Relaxed structures: Fm-3m Pd(100) on Pmc21 InGaN2(010) [wurtzite (10-10)]

7 cells of Pd(100) on 3 of InGaN2(010), with [01-3] along [10-1]; the film is strained by +3.9% and −1.1% in the plane and −2.0% along its normal. The learned potential PET-MAD placed the film on the substrate, for up to three pairs of terminations. DFT then relaxed up to 6 Å on each side of the interface, with the rest of the substrate held and the rest of the film rigid, and the same atoms of each slab alone.

The interface (Ga24In24N48Pd42), relaxed in r2SCAN+rVV10:
138
Lattice="3.3411 5.4497 0 -6.6822 5.4497 0 0 0 46.08" pbc="T T F"
N -3.34 3.218 6.65
N 0.001 3.218 6.65
N -3.34 8.668 6.65
In -3.342 5.247 6.876
In -0.001 5.247 6.876
In -3.342 10.697 6.876
Ga -1.669 2.714 7.488
Ga -5.01 8.164 7.488
Ga -1.669 8.164 7.488
N -5.013 6.226 7.69
N -1.672 6.226 7.69
N 1.67 6.226 7.69
N -1.671 3.503 9.342
N 1.67 3.503 9.342
N -1.671 8.953 9.342
Ga -5.011 5.433 9.514
Ga -1.67 5.433 9.514
Ga 1.671 5.433 9.514
N 0 0.567 10.366
In -3.341 2.741 10.411
In 0 2.741 10.411
N -3.341 6.016 10.366
N 0 6.016 10.366
In -3.341 8.19 10.411
In -3.341 5.449 12.447
In 0 5.449 12.447
In 3.341 5.449 12.447
N -3.341 3.278 12.513
N 0 3.278 12.513
N -3.341 8.728 12.513
Ga -1.671 2.717 13.422
Ga -5.012 8.167 13.422
Ga -1.671 8.167 13.422
N -5.012 6.223 13.521
N -1.671 6.223 13.521
N 1.671 6.223 13.521
N -1.671 3.499 15.199
N 1.671 3.499 15.199
N -1.671 8.948 15.199
Ga -5.012 5.442 15.297
Ga -1.671 5.442 15.297
Ga 1.671 5.442 15.297
N 0 0.553 16.206
N -3.341 6.003 16.206
N 0 6.003 16.206
In 0 2.724 16.272
In -3.341 8.173 16.272
In 0 8.173 16.272
In -3.341 5.449 18.296
In 0 5.449 18.296
In 3.341 5.449 18.296
N -3.341 3.278 18.362
N 0 3.278 18.362
N -3.341 8.728 18.362
Ga -1.671 2.717 19.271
Ga -5.012 8.167 19.271
Ga -1.671 8.167 19.271
N -5.012 6.223 19.369
N -1.671 6.223 19.369
N 1.671 6.223 19.369
N -1.671 3.499 21.047
N 1.671 3.499 21.047
N -1.671 8.948 21.047
Ga -5.012 5.442 21.146
Ga -1.671 5.442 21.146
Ga 1.671 5.442 21.146
N 0 0.553 22.055
In 0 2.724 22.121
N -3.341 6.003 22.055
N 0 6.003 22.055
In -3.341 8.173 22.121
In 0 8.173 22.121
In 3.341 5.449 24.146
N -3.337 3.287 24.192
N 0.01 3.294 24.191
In -3.352 5.457 24.155
In 0.006 5.462 24.159
N -3.341 8.734 24.19
Ga -1.659 2.73 25.078
Ga -5.007 8.174 25.094
Ga -1.673 8.184 25.091
N -5.03 6.24 25.235
N -1.676 6.247 25.214
N 1.686 6.246 25.233
N -1.662 3.539 26.819
N 1.705 3.541 26.829
N -1.656 9.007 26.831
Ga -5.026 5.493 27.043
Ga -1.695 5.473 27.005
Ga 1.711 5.469 27.024
N -0.001 6.004 27.834
N -3.355 6.089 27.838
In -3.316 2.748 27.912
In 0.021 2.935 27.979
In -3.304 8.272 27.989
N -0.02 0.541 28.057
Pd 0.056 5.409 29.802
Pd -2.729 10.19 29.807
Pd -0.927 1.495 29.927
Pd -3.662 6.161 29.867
Pd -2.24 3.902 30.049
Pd 1.616 3.129 30.087
Pd -1.375 7.771 30.104
Pd -0.338 3.517 31.895
Pd -4.205 4.308 31.881
Pd 2.025 5.086 31.89
Pd -1.786 5.832 31.928
Pd -5.593 6.606 31.862
Pd 0.623 7.384 31.888
Pd -3.22 8.199 31.938
Pd -0.824 1.565 33.799
Pd 1.551 3.121 33.796
Pd -2.263 3.894 33.791
Pd 0.129 5.46 33.802
Pd -3.702 6.232 33.8
Pd -1.3 7.799 33.797
Pd -2.74 10.141 33.802
Pd -0.354 3.512 35.683
Pd -4.172 4.29 35.683
Pd 2.033 5.069 35.683
Pd -1.786 5.847 35.683
Pd -5.604 6.626 35.683
Pd 0.601 7.404 35.683
Pd -3.218 8.183 35.683
Pd -0.831 1.564 37.571
Pd 1.556 3.122 37.571
Pd -2.263 3.9 37.571
Pd 0.124 5.457 37.571
Pd -3.694 6.236 37.571
Pd -1.308 7.793 37.571
Pd -2.74 10.128 37.571
Pd -0.354 3.51 39.449
Pd -4.172 4.289 39.449
Pd 2.033 5.068 39.449
Pd -1.786 5.846 39.449
Pd -5.604 6.625 39.449
Pd 0.601 7.403 39.449
Pd -3.218 8.182 39.449

The strained slab of Fm-3m Pd(100) alone (Pd42), relaxed in r2SCAN+rVV10:
42
Lattice="3.3411 5.4497 0 -6.6822 5.4497 0 0 0 23.04" pbc="T T F"
Pd -0.832 1.563 6.809
Pd 1.559 3.122 6.808
Pd -2.262 3.9 6.808
Pd 0.123 5.455 6.809
Pd -3.693 6.234 6.809
Pd -1.309 7.79 6.808
Pd -2.737 10.126 6.81
Pd -0.353 3.508 8.686
Pd -4.171 4.287 8.689
Pd 2.033 5.066 8.687
Pd -1.785 5.843 8.689
Pd -5.604 6.624 8.687
Pd 0.6 7.402 8.687
Pd -3.216 8.18 8.688
Pd -0.832 1.561 10.576
Pd 1.555 3.119 10.576
Pd -2.263 3.897 10.577
Pd 0.123 5.454 10.576
Pd -3.696 6.233 10.577
Pd -1.309 7.79 10.577
Pd -2.741 10.126 10.576
Pd -0.354 3.507 12.466
Pd -4.172 4.285 12.466
Pd 2.033 5.064 12.466
Pd -1.786 5.842 12.466
Pd -5.604 6.621 12.466
Pd 0.601 7.399 12.466
Pd -3.218 8.178 12.466
Pd -0.831 1.56 14.354
Pd 1.556 3.117 14.354
Pd -2.263 3.895 14.354
Pd 0.124 5.452 14.354
Pd -3.694 6.231 14.354
Pd -1.308 7.788 14.354
Pd -2.74 10.123 14.354
Pd -0.354 3.506 16.232
Pd -4.172 4.284 16.232
Pd 2.033 5.063 16.232
Pd -1.786 5.841 16.232
Pd -5.604 6.62 16.232
Pd 0.601 7.399 16.232
Pd -3.218 8.177 16.232

The interface (Ga24In24N48Pd42), relaxed in r2SCAN+rVV10:
138
Lattice="3.3411 5.4497 0 -6.6822 5.4497 0 0 0 46.08" pbc="T T F"
N -1.671 3.511 6.545
N 1.67 3.511 6.545
N -1.671 8.96 6.545
Ga -5.015 5.277 6.911
Ga -1.673 5.277 6.911
Ga 1.668 5.277 6.911
N -0.003 0.595 7.494
In -3.34 2.744 7.492
In 0.001 2.744 7.492
N -3.344 6.044 7.494
N -0.003 6.044 7.494
In -3.34 8.194 7.492
In -3.344 5.421 9.646
In -0.003 5.421 9.646
In -3.344 10.87 9.646
N -3.343 3.261 9.656
N -0.001 3.261 9.656
N -3.343 8.711 9.656
Ga -1.671 2.728 10.558
Ga 1.67 2.728 10.558
Ga -1.671 8.178 10.558
N -5.014 6.23 10.668
N -1.673 6.23 10.668
N 1.668 6.23 10.668
N -1.671 3.499 12.347
N 1.671 3.499 12.347
N -1.671 8.948 12.347
Ga -5.012 5.442 12.446
Ga -1.671 5.442 12.446
Ga 1.671 5.442 12.446
N 0 0.553 13.355
In 0 2.724 13.421
N -3.341 6.003 13.355
N 0 6.003 13.355
In -3.341 8.173 13.421
In 0 8.173 13.421
In -3.341 5.449 15.444
In 0 5.449 15.444
In 3.341 5.449 15.444
N -3.341 3.278 15.51
N 0 3.278 15.51
N -3.341 8.728 15.51
Ga -1.671 2.717 16.419
Ga -5.012 8.167 16.419
Ga -1.671 8.167 16.419
N -5.012 6.223 16.518
N -1.671 6.223 16.518
N 1.671 6.223 16.518
N -1.671 3.499 18.195
N 1.671 3.499 18.195
N -1.671 8.948 18.195
Ga -5.012 5.442 18.294
Ga -1.671 5.442 18.294
Ga 1.671 5.442 18.294
N 0 0.553 19.203
N -3.341 6.003 19.203
N 0 6.003 19.203
In 0 2.724 19.269
In -3.341 8.173 19.269
In 0 8.173 19.269
In -3.341 5.449 21.293
In 0 5.449 21.293
In 3.341 5.449 21.293
N -3.341 3.278 21.358
N 0 3.278 21.358
N -3.341 8.728 21.358
Ga -1.671 2.717 22.267
Ga -5.012 8.167 22.267
Ga -1.671 8.167 22.267
N -5.012 6.223 22.366
N -1.671 6.223 22.366
N 1.671 6.223 22.366
N -1.663 3.506 24.029
N 1.683 3.501 24.034
N -1.671 8.95 24.035
Ga -5.013 5.442 24.149
Ga -1.675 5.446 24.147
Ga 1.672 5.441 24.14
N -0.011 0.555 25.048
N 0.004 6.005 25.036
In -3.334 2.72 25.084
In 0.011 2.715 25.082
N -3.347 5.99 25.06
In -3.336 8.156 25.11
In 0.011 5.45 27.138
In 0.003 0.034 27.167
N -3.274 3.278 27.174
N 0.035 3.305 27.16
In -3.352 5.438 27.188
N -3.277 8.787 27.169
Ga -1.606 2.729 28.071
Ga 1.732 2.84 28.144
N -1.66 6.276 28.104
N -5.013 6.375 28.067
Ga -1.615 8.188 28.102
N 1.636 6.204 28.271
Pd 2.13 4.782 29.895
Pd -1.702 5.533 30.011
Pd -0.201 3.265 30.102
Pd -4.071 4.023 30.087
Pd -5.464 6.319 30.056
Pd 0.697 7.147 30.097
Pd -3.099 7.919 30.163
Pd -0.676 1.302 31.975
Pd 1.687 2.902 32.006
Pd -2.114 3.669 31.997
Pd 0.256 5.21 31.997
Pd -3.565 5.975 32.027
Pd -1.148 7.536 32.009
Pd -2.635 9.883 31.995
Pd -0.216 3.264 33.902
Pd -4.033 4.038 33.896
Pd 2.172 4.83 33.9
Pd -1.644 5.604 33.902
Pd -5.47 6.379 33.897
Pd 0.751 7.156 33.902
Pd -3.081 7.939 33.902
Pd -0.693 1.319 35.785
Pd 1.694 2.876 35.785
Pd -2.125 3.655 35.785
Pd 0.262 5.212 35.785
Pd -3.557 5.99 35.785
Pd -1.17 7.547 35.785
Pd -2.602 9.883 35.785
Pd -0.215 3.265 37.673
Pd -4.033 4.043 37.673
Pd 2.172 4.822 37.673
Pd -1.647 5.6 37.673
Pd -5.465 6.379 37.673
Pd 0.74 7.157 37.673
Pd -3.079 7.936 37.673
Pd -0.693 1.318 39.551
Pd 1.694 2.875 39.551
Pd -2.124 3.654 39.551
Pd 0.262 5.211 39.551
Pd -3.556 5.989 39.551
Pd -1.17 7.546 39.551
Pd -2.602 9.882 39.551
